Relaxed structures from a DFT study of the Si vacancy at the Si core of the basal 30° Shockley partial in SiC (P63mc)

They can include metastable forms and reference structures, such as a clean host or a free molecule. Learned potentials proposed many of the starting structures, and made any amorphous part.

The defect in the dipole's cell (C448Si447, charge -2), relaxed in r2SCAN:
895
Lattice="19.1785 -20.1684 -0.681 18.2296 20.1684 0.7312 0 0 12.3107" pbc="T T T"
C 20.72 -0.309 0.037
Si 17.153 0.312 0.048
C 15.399 -0.33 0.098
Si 11.871 0.264 0.053
C 17.269 -17.956 0.173
Si 20.831 -17.333 0.183
C 20.887 -15.442 0.239
Si 19.11 -14.81 0.247
Si 19.112 -4.726 0.239
C 19.058 -2.832 0.173
C 24.462 -2.784 0.22
Si 15.496 -2.219 0.202
Si 20.83 -2.195 0.154
C 26.119 -0.222 0.236
C 15.553 -15.433 0.269
C 19.141 -12.913 0.283
C 24.502 -12.928 0.311
Si 15.582 -12.291 0.316
Si 20.924 -12.289 0.286
C 15.593 -10.403 0.321
C 20.933 -10.398 0.302
Si 17.369 -9.772 0.3
Si 22.715 -9.76 0.325
C 17.363 -7.878 0.288
C 22.708 -7.861 0.323
Si 15.584 -7.261 0.301
Si 20.922 -7.24 0.289
C 15.564 -5.375 0.277
C 20.901 -5.351 0.252
Si 13.784 -4.757 0.315
Si 24.487 -4.678 0.293
C 13.744 -2.863 0.281
Si 10.251 -2.32 0.339
Si 26.273 -2.079 0.283
C 13.807 -12.902 0.356
C 10.258 -10.392 0.426
C 26.288 -10.406 0.385
Si 12.036 -9.779 0.373
Si 28.071 -9.767 0.45
C 12.034 -7.893 0.356
Si 10.253 -7.289 0.417
Si 26.286 -7.207 0.396
C 10.25 -5.414 0.422
C 26.282 -5.306 0.37
C 28.066 -7.86 0.475
Si 8.479 -4.787 0.495
Si 29.883 -4.692 0.534
C 8.487 -2.907 0.534
C 31.667 -5.352 0.586
C 29.924 -2.818 0.591
Si 4.995 -2.222 0.646
Si 8.667 0.247 0.591
C 3.218 -2.844 0.658
Si 31.719 -2.169 0.663
C 5.072 -0.328 0.744
Si 30.053 0.349 0.748
C 31.852 -0.283 0.81
Si 3.322 0.312 0.769
Si 35.409 0.321 0.818
C 3.424 2.202 0.865
Si 7.049 2.787 0.934
Si 33.73 2.842 0.936
C 8.848 2.114 0.989
C 30.209 2.246 0.985
C 7.09 4.684 0.993
Si 5.302 5.338 0.959
Si 7.111 7.861 1.039
Si 28.466 2.933 1.061
Si 10.7 5.297 1.123
Si 32.011 5.37 1.052
C 10.69 7.21 1.124
C 28.494 4.824 1.169
Si 26.717 5.411 1.242
C 26.709 7.299 1.238
Si 12.473 7.854 1.207
Si 28.489 7.895 1.171
C 12.464 9.752 1.215
Si 24.927 10.396 1.229
C 24.928 12.28 1.223
Si 12.468 12.929 1.242
C 24.96 2.259 1.34
C 12.499 4.683 1.263
C 23.172 4.762 1.338
Si 16.08 5.35 1.335
C 16.052 7.246 1.288
C 21.38 7.269 1.318
Si 17.829 7.877 1.309
Si 23.154 7.896 1.29
C 17.817 9.767 1.294
C 23.148 9.779 1.27
Si 14.247 10.392 1.261
Si 19.596 10.4 1.294
C 14.251 12.291 1.277
C 19.602 12.294 1.298
Si 17.824 12.918 1.305
Si 23.158 12.907 1.269
C 17.849 14.806 1.332
C 23.173 14.792 1.298
Si 16.073 15.443 1.328
Si 21.407 15.431 1.332
C 14.343 2.189 1.433
C 19.706 2.217 1.449
Si 12.527 2.786 1.36
Si 17.923 2.837 1.443
Si 23.217 2.873 1.395
C 17.866 4.727 1.369
Si 21.405 5.375 1.356
C 16.126 17.336 1.384
Si 17.913 17.966 1.404
Si 25.015 0.357 1.536
C 17.999 19.86 1.482
C 18.063 -0.321 1.592
C 23.299 -0.301 1.594
Si 14.457 0.298 1.611
Si 19.816 0.321 1.56
C 19.93 -17.959 1.707
Si 18.161 -17.329 1.72
C 16.396 -2.846 1.741
C 21.729 -2.825 1.717
Si 18.156 -2.21 1.699
Si 23.507 -2.179 1.717
C 12.666 -0.352 1.701
C 18.215 -15.438 1.779
Si 16.442 -14.807 1.807
Si 21.79 -14.815 1.788
C 16.472 -12.912 1.845
C 21.819 -12.916 1.823
Si 18.25 -12.29 1.827
Si 23.606 -12.293 1.848
C 18.261 -10.401 1.837
Si 20.039 -9.766 1.838
C 14.696 -7.88 1.848
C 20.032 -7.871 1.829
Si 18.25 -7.252 1.82
C 18.228 -5.364 1.788
C 23.583 -5.334 1.83
Si 16.445 -4.739 1.799
Si 21.786 -4.715 1.788
Si 12.831 -2.235 1.812
Si 12.922 -12.28 1.907
C 12.928 -10.397 1.903
C 23.61 -10.398 1.869
Si 14.702 -9.773 1.864
Si 25.394 -9.759 1.915
C 25.388 -7.851 1.924
Si 12.914 -7.269 1.884
Si 23.6 -7.226 1.866
C 12.895 -5.38 1.87
Si 11.115 -4.76 1.945
Si 27.185 -4.663 1.919
C 27.198 -2.756 1.864
Si 9.364 -9.779 1.973
C 9.362 -7.899 1.962
Si 7.589 -7.279 2.022
Si 28.963 -7.223 2.031
C 7.598 -5.401 2.045
C 28.969 -5.329 2.046
C 11.069 -2.832 1.953
Si 5.837 -4.751 2.103
Si 32.57 -4.712 2.143
Si 7.665 -2.26 2.116
Si 29.018 -2.158 2.097
C 5.876 -2.856 2.159
C 32.621 -2.82 2.202
Si 2.343 -2.208 2.207
Si 34.415 -2.196 2.247
C 7.827 -0.368 2.194
Si 27.448 0.483 2.161
C 2.418 -0.313 2.284
C 29.127 -0.271 2.291
C 34.508 -0.303 2.344
Si 0.661 0.319 2.302
Si 6.024 0.286 2.273
Si 32.731 0.331 2.354
C 6.125 2.174 2.44
Si 4.342 2.819 2.422
C 32.84 2.222 2.47
Si 31.076 2.853 2.516
C 4.394 4.712 2.481
C 27.572 2.295 2.621
Si 9.782 2.726 2.621
C 9.792 4.644 2.626
C 31.126 4.75 2.598
Si 8.001 5.309 2.557
C 8.008 7.22 2.583
Si 29.365 5.407 2.68
C 29.379 7.295 2.704
Si 9.793 7.85 2.652
C 9.787 9.753 2.679
Si 11.569 10.394 2.744
Si 25.832 2.908 2.822
C 25.822 4.788 2.806
Si 13.398 5.329 2.804
C 13.376 7.23 2.762
C 24.042 7.284 2.828
Si 15.155 7.867 2.814
Si 25.82 7.897 2.78
C 15.143 9.76 2.807
C 20.484 9.773 2.833
C 25.815 9.777 2.761
Si 16.924 10.397 2.829
Si 22.262 10.402 2.812
C 11.568 12.298 2.767
C 16.929 12.293 2.839
C 22.266 12.292 2.811
Si 15.148 12.92 2.825
Si 20.493 12.916 2.838
C 11.609 2.135 2.902
C 15.193 4.713 2.875
C 20.524 4.739 2.909
Si 18.747 5.362 2.901
Si 24.055 5.394 2.855
C 18.72 7.257 2.857
Si 20.494 7.885 2.853
C 15.172 14.81 2.852
C 20.514 14.803 2.865
Si 18.744 15.438 2.88
C 18.792 17.331 2.933
C 17.04 2.206 2.992
C 22.345 2.233 2.961
Si 15.244 2.824 2.961
Si 20.577 2.849 2.976
C 15.408 -0.334 3.144
C 20.686 -0.312 3.13
C 26.006 -0.265 3.081
Si 17.157 0.31 3.107
Si 22.43 0.337 3.1
C 17.266 -17.955 3.248
Si 20.817 -2.199 3.235
Si 20.833 -17.333 3.258
C 15.553 -15.433 3.344
C 20.888 -15.442 3.316
Si 19.111 -14.809 3.324
C 20.896 -5.354 3.333
Si 19.107 -4.728 3.318
C 13.745 -2.867 3.338
C 19.049 -2.835 3.254
C 24.436 -2.799 3.293
Si 15.496 -2.223 3.267
Si 26.223 -2.126 3.318
Si 11.796 0.254 3.301
C 13.809 -12.904 3.432
C 19.142 -12.913 3.36
C 24.499 -12.925 3.389
Si 15.583 -12.29 3.392
Si 20.924 -12.289 3.364
C 15.593 -10.403 3.396
C 20.932 -10.398 3.38
Si 12.036 -9.779 3.448
Si 17.369 -9.772 3.378
Si 22.714 -9.762 3.402
C 12.034 -7.893 3.434
C 17.364 -7.878 3.364
C 22.706 -7.863 3.401
Si 15.584 -7.262 3.378
Si 20.92 -7.243 3.368
C 15.565 -5.376 3.352
C 26.276 -5.311 3.449
Si 13.785 -4.759 3.388
Si 24.475 -4.692 3.372
C 10.255 -10.39 3.504
C 26.287 -10.406 3.463
Si 28.07 -9.768 3.528
Si 10.253 -7.29 3.486
Si 26.283 -7.213 3.475
C 10.249 -5.417 3.493
C 28.065 -7.861 3.553
Si 8.476 -4.792 3.584
Si 29.881 -4.686 3.609
C 8.475 -2.917 3.645
Si 10.231 -2.318 3.599
C 31.664 -5.345 3.662
C 3.219 -2.844 3.729
C 29.915 -2.784 3.664
Si 4.997 -2.222 3.715
Si 31.725 -2.18 3.741
C 5.083 -0.327 3.787
Si 3.327 0.312 3.825
Si 8.595 0.261 3.841
C 31.798 -0.287 3.872
Si 35.41 0.322 3.888
Si 30.013 0.362 3.903
C 3.427 2.202 3.939
Si 7.036 2.802 4.02
Si 33.729 2.845 4.008
Si 5.299 5.343 4.038
C 8.813 2.137 4.085
C 30.18 2.238 4.06
C 7.082 4.694 4.072
Si 32.013 5.369 4.126
Si 7.111 7.86 4.117
C 10.221 -0.507 4.163
Si 28.437 2.877 4.169
C 28.47 4.772 4.221
Si 10.701 5.297 4.198
C 10.691 7.21 4.2
Si 28.487 7.9 4.246
C 12.505 4.687 4.334
Si 26.708 5.403 4.32
C 26.709 7.29 4.313
Si 12.474 7.853 4.284
C 12.464 9.752 4.293
C 23.149 9.777 4.346
Si 14.247 10.393 4.338
Si 24.927 10.397 4.306
C 24.928 12.282 4.3
Si 12.467 12.931 4.319
Si 23.158 12.908 4.345
C 24.989 2.26 4.415
Si 12.541 2.795 4.432
C 17.864 4.726 4.449
C 23.18 4.755 4.415
Si 16.079 5.348 4.414
Si 21.407 5.372 4.433
C 16.052 7.245 4.366
C 21.383 7.267 4.394
Si 17.829 7.877 4.388
Si 23.156 7.894 4.368
C 17.817 9.766 4.372
Si 19.596 10.4 4.372
C 14.25 12.293 4.355
C 19.601 12.294 4.376
Si 17.824 12.917 4.383
C 17.849 14.806 4.41
C 23.173 14.793 4.371
Si 16.074 15.442 4.404
Si 21.408 15.432 4.407
C 14.36 2.191 4.506
C 19.703 2.216 4.533
Si 17.92 2.835 4.524
Si 23.224 2.864 4.473
C 16.128 17.335 4.458
Si 17.914 17.966 4.481
C 23.353 -0.289 4.639
Si 19.799 0.32 4.649
Si 25.107 0.367 4.567
C 17.998 19.86 4.558
C 18.042 -0.32 4.679
Si 14.543 0.297 4.675
C 19.933 -17.959 4.782
Si 18.162 -17.329 4.795
C 16.385 -2.843 4.821
C 21.73 -2.822 4.793
Si 18.147 -2.209 4.78
Si 23.505 -2.174 4.793
C 12.851 -0.367 4.759
C 18.216 -15.438 4.856
Si 16.443 -14.806 4.884
Si 21.787 -14.811 4.867
C 16.472 -12.91 4.922
C 21.817 -12.914 4.901
Si 18.25 -12.29 4.905
Si 23.605 -12.293 4.926
C 18.26 -10.401 4.915
C 23.609 -10.398 4.948
Si 14.706 -9.78 4.941
Si 20.039 -9.767 4.917
C 14.706 -7.894 4.926
C 20.031 -7.871 4.908
Si 18.248 -7.252 4.899
Si 23.598 -7.23 4.945
C 12.929 -5.419 4.947
C 18.224 -5.363 4.868
C 23.58 -5.34 4.909
Si 16.439 -4.738 4.878
Si 21.785 -4.716 4.866
C 27.185 -2.738 4.924
Si 12.877 -2.262 4.887
Si 12.921 -12.283 4.98
C 12.927 -10.399 4.979
Si 25.393 -9.76 4.993
C 9.364 -7.891 5.04
C 25.387 -7.852 5.003
Si 12.931 -7.289 4.961
Si 11.155 -4.839 5.019
Si 27.182 -4.657 4.993
C 11.169 -3.009 5.023
Si 9.366 -9.775 5.051
Si 7.588 -7.28 5.101
Si 28.963 -7.221 5.107
C 7.59 -5.406 5.125
C 28.97 -5.32 5.121
Si 5.828 -4.757 5.181
Si 32.574 -4.715 5.221
C 5.843 -2.87 5.239
Si 7.602 -2.252 5.198
Si 29.011 -2.14 5.205
C 32.627 -2.822 5.274
Si 2.35 -2.208 5.284
Si 34.421 -2.197 5.319
C 7.615 -0.358 5.294
C 2.438 -0.313 5.359
C 34.508 -0.303 5.404
Si 0.672 0.318 5.375
Si 5.928 0.302 5.364
Si 32.74 0.333 5.418
C 29.139 -0.257 5.462
C 6.101 2.188 5.521
C 32.836 2.222 5.536
Si 4.331 2.831 5.502
Si 31.075 2.856 5.601
C 4.388 4.72 5.559
Si 8.003 5.31 5.634
Si 9.801 2.739 5.688
C 9.798 4.651 5.703
C 31.122 4.748 5.667
Si 29.36 5.398 5.744
C 8.008 7.22 5.662
Si 9.793 7.849 5.73
C 27.583 2.361 5.761
C 13.375 7.228 5.841
C 29.374 7.285 5.768
C 9.787 9.752 5.756
C 25.816 9.778 5.837
Si 11.569 10.395 5.821
C 11.568 12.3 5.845
C 10.246 -0.516 5.902
Si 25.837 2.922 5.918
C 25.821 4.796 5.888
Si 13.396 5.326 5.885
Si 24.055 5.396 5.936
C 18.722 7.256 5.934
C 24.042 7.284 5.906
Si 15.154 7.866 5.892
Si 20.497 7.884 5.931
Si 25.821 7.897 5.858
C 15.143 9.759 5.884
C 20.486 9.772 5.91
Si 16.924 10.396 5.907
Si 22.263 10.401 5.89
C 16.929 12.292 5.917
C 22.267 12.292 5.889
Si 15.149 12.92 5.903
Si 20.494 12.916 5.915
C 15.174 14.809 5.928
C 20.516 14.803 5.943
C 11.639 2.153 5.961
C 22.363 2.23 6.041
Si 15.241 2.822 6.043
C 15.191 4.712 5.957
C 20.53 4.736 5.986
Si 18.751 5.36 5.979
Si 18.746 15.438 5.957
C 18.796 17.332 6.01
C 25.939 -0.291 6.116
C 17.039 2.206 6.076
Si 20.587 2.846 6.055
C 20.715 -0.311 6.203
Si 11.871 0.264 6.208
Si 17.155 0.311 6.21
Si 22.471 0.335 6.168
Si 27.584 0.548 6.16
C 17.267 -17.955 6.32
Si 20.831 -17.333 6.337
C 19.054 -2.833 6.33
Si 20.824 -2.198 6.314
C 15.401 -0.33 6.258
C 15.551 -15.432 6.418
C 20.887 -15.442 6.394
Si 19.11 -14.81 6.402
C 19.141 -12.913 6.438
Si 20.924 -12.289 6.442
C 17.363 -7.878 6.444
Si 20.921 -7.242 6.447
C 15.564 -5.375 6.433
C 20.898 -5.353 6.412
Si 19.109 -4.727 6.396
Si 24.473 -4.695 6.449
C 13.745 -2.863 6.437
C 24.429 -2.804 6.368
Si 15.497 -2.219 6.359
Si 26.209 -2.139 6.389
C 13.806 -12.904 6.507
C 24.502 -12.928 6.467
Si 15.582 -12.291 6.47
C 15.593 -10.403 6.477
C 20.932 -10.398 6.458
C 26.288 -10.406 6.541
Si 12.036 -9.779 6.528
Si 17.369 -9.772 6.456
Si 22.714 -9.761 6.481
C 12.034 -7.893 6.511
C 22.706 -7.862 6.481
Si 15.584 -7.262 6.457
C 26.278 -5.303 6.526
Si 13.784 -4.757 6.471
Si 10.251 -2.319 6.495
C 10.257 -10.393 6.578
Si 28.071 -9.767 6.605
C 28.066 -7.859 6.629
Si 10.253 -7.289 6.573
Si 26.284 -7.209 6.553
C 10.25 -5.414 6.578
C 31.67 -5.349 6.74
Si 8.479 -4.787 6.651
Si 29.889 -4.693 6.689
C 8.487 -2.907 6.69
C 29.935 -2.801 6.734
Si 8.667 0.247 6.747
C 3.218 -2.844 6.813
Si 4.995 -2.222 6.801
Si 31.747 -2.186 6.821
C 5.072 -0.328 6.899
C 31.884 -0.295 6.947
Si 3.321 0.312 6.923
Si 30.142 0.344 7.016
Si 35.415 0.323 6.959
C 3.424 2.202 7.02
C 8.848 2.114 7.145
C 30.204 2.243 7.146
Si 7.049 2.787 7.09
Si 33.729 2.845 7.085
C 7.09 4.684 7.149
Si 5.302 5.338 7.115
Si 32.01 5.37 7.205
Si 7.112 7.861 7.195
Si 28.478 2.961 7.287
C 28.491 4.823 7.306
Si 10.7 5.297 7.279
C 10.691 7.21 7.279
Si 28.489 7.895 7.322
C 12.499 4.683 7.418
Si 26.713 5.412 7.405
C 16.053 7.246 7.443
C 26.709 7.295 7.391
Si 12.473 7.854 7.362
Si 23.158 7.893 7.448
C 12.464 9.753 7.37
C 17.817 9.766 7.449
C 23.149 9.776 7.424
Si 14.248 10.392 7.416
Si 19.597 10.399 7.45
Si 24.928 10.395 7.385
C 14.252 12.292 7.433
C 24.928 12.28 7.378
Si 12.469 12.928 7.398
Si 23.158 12.907 7.425
C 25.007 2.252 7.503
Si 12.527 2.785 7.516
C 17.869 4.726 7.526
C 23.186 4.753 7.495
Si 16.082 5.349 7.491
Si 21.412 5.37 7.513
C 21.385 7.265 7.473
Si 17.83 7.876 7.465
C 19.602 12.294 7.453
Si 17.825 12.917 7.46
C 17.849 14.806 7.486
C 23.173 14.792 7.454
Si 16.074 15.443 7.482
Si 21.407 15.431 7.487
C 16.128 17.336 7.533
C 14.342 2.189 7.589
C 19.715 2.216 7.611
Si 17.927 2.836 7.601
Si 23.239 2.861 7.559
Si 17.915 17.966 7.556
C 18.002 19.861 7.627
C 23.365 -0.297 7.739
Si 19.833 0.322 7.73
Si 25.104 0.354 7.679
C 18.075 -0.32 7.757
Si 14.457 0.298 7.768
C 19.928 -17.959 7.86
Si 18.159 -17.33 7.873
C 18.214 -15.439 7.933
Si 21.79 -14.815 7.944
C 18.229 -5.363 7.946
Si 21.788 -4.714 7.945
C 16.399 -2.845 7.899
C 21.736 -2.82 7.873
Si 18.161 -2.208 7.859
Si 23.515 -2.18 7.881
C 12.666 -0.352 7.857
Si 16.44 -14.808 7.962
C 16.471 -12.912 7.999
C 21.819 -12.916 7.979
Si 18.249 -12.291 7.982
Si 23.606 -12.293 8.003
C 18.261 -10.401 7.993
C 23.61 -10.397 8.026
Si 14.702 -9.773 8.019
Si 20.039 -9.766 7.995
C 14.696 -7.88 8.004
C 20.032 -7.87 7.987
Si 12.914 -7.269 8.039
Si 18.25 -7.251 7.977
Si 23.6 -7.227 8.025
C 12.895 -5.38 8.025
C 23.583 -5.335 7.99
Si 16.446 -4.738 7.955
C 27.208 -2.722 7.996
Si 12.831 -2.235 7.968
Si 12.922 -12.279 8.059
C 12.929 -10.397 8.057
Si 9.366 -9.781 8.129
Si 25.394 -9.758 8.071
C 9.362 -7.9 8.117
C 25.388 -7.849 8.081
Si 11.115 -4.76 8.101
Si 27.191 -4.649 8.072
C 11.069 -2.832 8.108
Si 7.589 -7.28 8.177
Si 28.964 -7.221 8.185
C 7.598 -5.401 8.2
C 28.973 -5.325 8.197
Si 5.837 -4.751 8.258
Si 32.575 -4.715 8.303
C 5.875 -2.856 8.315
Si 7.664 -2.26 8.271
Si 29.063 -2.156 8.288
C 7.826 -0.368 8.35
C 32.631 -2.824 8.358
Si 2.342 -2.208 8.362
Si 34.425 -2.196 8.4
C 2.416 -0.313 8.438
Si 6.023 0.286 8.428
C 34.539 -0.304 8.483
Si 0.659 0.319 8.455
Si 32.779 0.333 8.511
Si 27.678 0.546 8.543
C 29.316 -0.301 8.554
C 6.124 2.174 8.596
C 32.852 2.225 8.615
Si 4.341 2.819 8.577
C 4.394 4.712 8.637
Si 31.088 2.857 8.7
C 31.129 4.754 8.747
Si 8.001 5.309 8.713
C 8.008 7.22 8.739
Si 9.782 2.726 8.776
C 9.792 4.644 8.781
Si 29.368 5.412 8.843
C 29.38 7.298 8.849
Si 9.793 7.851 8.808
C 9.787 9.753 8.834
C 27.64 2.37 8.855
C 13.376 7.23 8.917
Si 25.822 7.896 8.939
C 25.816 9.776 8.915
Si 11.569 10.395 8.899
C 11.569 12.299 8.922
Si 25.877 2.91 9.013
C 15.193 4.713 9.03
C 25.834 4.79 8.966
Si 13.398 5.329 8.959
Si 24.065 5.391 9.018
C 18.722 7.255 9.012
C 24.044 7.282 8.985
Si 15.155 7.867 8.969
Si 20.497 7.883 9.009
C 15.144 9.759 8.962
C 20.485 9.771 8.988
Si 16.925 10.396 8.985
Si 22.263 10.402 8.967
C 16.93 12.292 8.994
C 22.266 12.292 8.966
Si 15.15 12.919 8.981
Si 20.493 12.916 8.993
C 15.176 14.809 9.007
C 20.514 14.803 9.021
Si 18.744 15.438 9.035
C 11.608 2.135 9.057
C 17.04 2.206 9.147
C 22.374 2.23 9.122
Si 15.244 2.824 9.116
Si 20.595 2.844 9.135
C 20.532 4.735 9.064
Si 18.753 5.359 9.057
C 18.791 17.332 9.088
C 26.112 -0.237 9.239
C 15.409 -0.334 9.3
C 20.743 -0.306 9.296
Si 17.16 0.311 9.264
Si 22.517 0.338 9.278
C 17.27 -17.956 9.402
Si 20.831 -17.334 9.413
C 19.062 -2.829 9.412
C 24.461 -2.782 9.444
Si 15.497 -2.222 9.423
Si 20.836 -2.194 9.397
C 15.553 -15.433 9.499
C 20.887 -15.443 9.471
Si 19.109 -14.811 9.479
C 19.141 -12.913 9.516
C 24.5 -12.925 9.544
Si 15.582 -12.29 9.547
Si 20.924 -12.289 9.519
C 20.933 -10.398 9.535
Si 17.369 -9.772 9.533
C 17.364 -7.878 9.52
Si 15.584 -7.261 9.534
Si 20.922 -7.24 9.526
C 15.565 -5.375 9.507
C 20.901 -5.35 9.491
Si 13.785 -4.759 9.543
Si 19.113 -4.724 9.475
Si 24.488 -4.68 9.527
C 13.746 -2.867 9.493
Si 26.262 -2.11 9.487
Si 11.795 0.254 9.456
C 13.807 -12.902 9.587
C 15.594 -10.403 9.551
C 26.288 -10.406 9.618
Si 12.036 -9.779 9.604
Si 22.714 -9.761 9.559
C 12.034 -7.893 9.589
C 22.707 -7.862 9.558
Si 10.253 -7.291 9.641
Si 26.287 -7.204 9.63
C 10.248 -5.417 9.648
C 26.285 -5.299 9.602
C 10.258 -10.392 9.659
Si 28.071 -9.766 9.683
C 28.067 -7.858 9.706
Si 8.476 -4.793 9.739
C 31.671 -5.354 9.819
Si 29.889 -4.694 9.77
C 8.475 -2.918 9.801
C 29.937 -2.822 9.819
Si 10.23 -2.318 9.755
C 3.218 -2.844 9.885
Si 4.997 -2.222 9.87
Si 31.738 -2.17 9.905
C 5.081 -0.327 9.942
C 31.916 -0.287 10.018
Si 3.324 0.311 9.981
Si 8.594 0.261 9.996
Si 35.416 0.32 10.049
Si 30.134 0.332 10.131
C 3.426 2.201 10.094
C 8.812 2.137 10.241
C 30.226 2.241 10.229
Si 7.035 2.802 10.175
Si 33.733 2.842 10.168
C 7.082 4.694 10.228
Si 5.298 5.343 10.193
C 10.219 -0.507 10.317
Si 32.012 5.371 10.285
Si 7.111 7.861 10.272
Si 28.469 2.886 10.426
C 28.499 4.806 10.38
Si 10.701 5.297 10.353
C 10.691 7.21 10.355
Si 12.474 7.854 10.44
Si 28.489 7.896 10.403
C 12.465 9.752 10.448
C 12.504 4.687 10.489
Si 26.725 5.4 10.491
C 16.052 7.245 10.521
C 21.384 7.266 10.55
C 26.711 7.293 10.47
Si 17.829 7.876 10.542
Si 23.156 7.895 10.525
C 17.817 9.766 10.527
C 23.149 9.779 10.5
Si 14.248 10.392 10.494
Si 19.596 10.4 10.527
Si 24.928 10.396 10.462
C 14.252 12.29 10.51
C 19.602 12.294 10.531
C 24.929 12.282 10.455
Si 12.47 12.928 10.476
Si 17.825 12.918 10.538
Si 23.158 12.908 10.5
C 23.173 14.793 10.526
C 25.027 2.274 10.583
Si 12.54 2.796 10.587
Si 23.257 2.86 10.638
C 17.866 4.725 10.603
C 23.187 4.754 10.572
Si 16.08 5.348 10.568
Si 21.415 5.37 10.589
C 17.849 14.807 10.565
Si 16.074 15.443 10.561
Si 21.407 15.432 10.563
C 16.127 17.336 10.616
Si 17.914 17.966 10.638
C 14.359 2.191 10.66
C 19.706 2.216 10.683
Si 17.922 2.835 10.676
C 18.002 19.86 10.715
C 18.051 -0.318 10.83
C 23.482 -0.271 10.841
Si 14.542 0.297 10.829
Si 19.815 0.321 10.8
Si 25.325 0.413 10.849
C 19.932 -17.96 10.939
Si 18.152 -2.207 10.935
C 12.85 -0.367 10.913
Si 18.161 -17.332 10.954
C 18.215 -15.44 11.012
Si 16.441 -14.808 11.041
Si 21.787 -14.812 11.022
C 18.225 -5.362 11.022
Si 16.441 -4.737 11.033
Si 21.798 -4.706 11.022
C 16.388 -2.841 10.976
C 21.758 -2.808 10.95
Si 12.876 -2.262 11.042
Si 23.551 -2.157 10.963
C 16.471 -12.911 11.078
C 21.817 -12.914 11.056
Si 12.921 -12.281 11.139
Si 18.249 -12.291 11.06
Si 23.605 -12.293 11.082
C 12.929 -10.397 11.136
C 18.26 -10.401 11.071
C 23.61 -10.397 11.103
Si 14.706 -9.779 11.097
Si 20.038 -9.767 11.072
Si 25.394 -9.757 11.148
C 14.707 -7.893 11.081
C 20.031 -7.871 11.063
Si 12.931 -7.289 11.117
Si 18.248 -7.251 11.054
Si 23.603 -7.223 11.1
C 12.929 -5.419 11.103
C 23.59 -5.331 11.064
C 27.197 -2.717 11.091
Si 9.367 -9.777 11.207
C 9.365 -7.892 11.195
C 25.389 -7.849 11.157
Si 11.155 -4.84 11.175
Si 27.187 -4.632 11.154
C 11.169 -3.009 11.178
Si 7.588 -7.281 11.256
Si 28.962 -7.218 11.263
C 7.59 -5.406 11.28
C 28.969 -5.324 11.278
Si 5.827 -4.757 11.336
Si 29.05 -2.08 11.35
Si 32.572 -4.714 11.38
C 5.843 -2.87 11.394
C 32.625 -2.823 11.439
Si 7.601 -2.253 11.353
Si 2.349 -2.208 11.441
C 7.614 -0.358 11.449
Si 34.418 -2.196 11.482
C 2.436 -0.313 11.516
Si 0.669 0.317 11.535
Si 5.927 0.302 11.519
C 29.315 -0.322 11.552
C 34.526 -0.305 11.576
Si 32.757 0.327 11.594
C 6.1 2.188 11.676
C 32.854 2.222 11.701
Si 4.33 2.831 11.657
C 4.387 4.72 11.715
Si 9.801 2.74 11.844
Si 31.09 2.858 11.763
C 31.13 4.756 11.829
Si 8.003 5.31 11.789
C 8.008 7.22 11.817
C 27.608 2.414 11.924
C 9.798 4.651 11.858
Si 29.363 5.405 11.911
C 29.378 7.294 11.931
Si 9.793 7.85 11.885
C 9.787 9.753 11.911
Si 13.396 5.326 12.04
C 13.374 7.228 11.996
Si 15.154 7.866 12.047
Si 25.82 7.896 12.014
C 15.143 9.758 12.04
C 25.816 9.779 11.993
Si 11.568 10.395 11.977
Si 22.263 10.402 12.044
C 11.568 12.299 12
C 22.267 12.293 12.044
C 10.245 -0.516 12.057
C 11.639 2.153 12.117
Si 25.911 2.91 12.083
C 15.191 4.713 12.111
C 20.528 4.738 12.14
C 25.812 4.81 12.05
Si 18.75 5.361 12.133
Si 24.059 5.401 12.093
C 18.721 7.256 12.089
C 24.037 7.292 12.062
Si 20.496 7.885 12.085
C 20.485 9.773 12.065
Si 16.924 10.396 12.062
C 16.93 12.292 12.072
Si 15.149 12.92 12.058
Si 20.494 12.916 12.07
C 15.174 14.809 12.085
C 20.516 14.804 12.098
Si 18.745 15.439 12.113
C 17.037 2.207 12.228
C 22.357 2.232 12.188
Si 15.24 2.823 12.197
Si 20.586 2.847 12.205
C 18.795 17.332 12.167
Si 22.483 0.338 12.317
